Relaxed crystal structures

RbTmO2 (R-3m), relaxed in r2SCAN:
{"group": "R-3m", "cell": {"a": 3.414, "c": 19.469}, "sites": [["Rb", "3a", 0, 0, 0], ["Tm", "3b", 0, 0, 0.5], ["O", "6c", 0, 0, 0.2244]]}

NaLuO2 (P63/mmc), relaxed in r2SCAN:
{"group": "P6_3/mmc", "cell": {"a": 3.316, "c": 11.184}, "sites": [["Lu", "2a", 0, 0, 0], ["Na", "2d", "1/3", "2/3", 0.75], ["O", "4f", "1/3", "2/3", 0.1043]]}
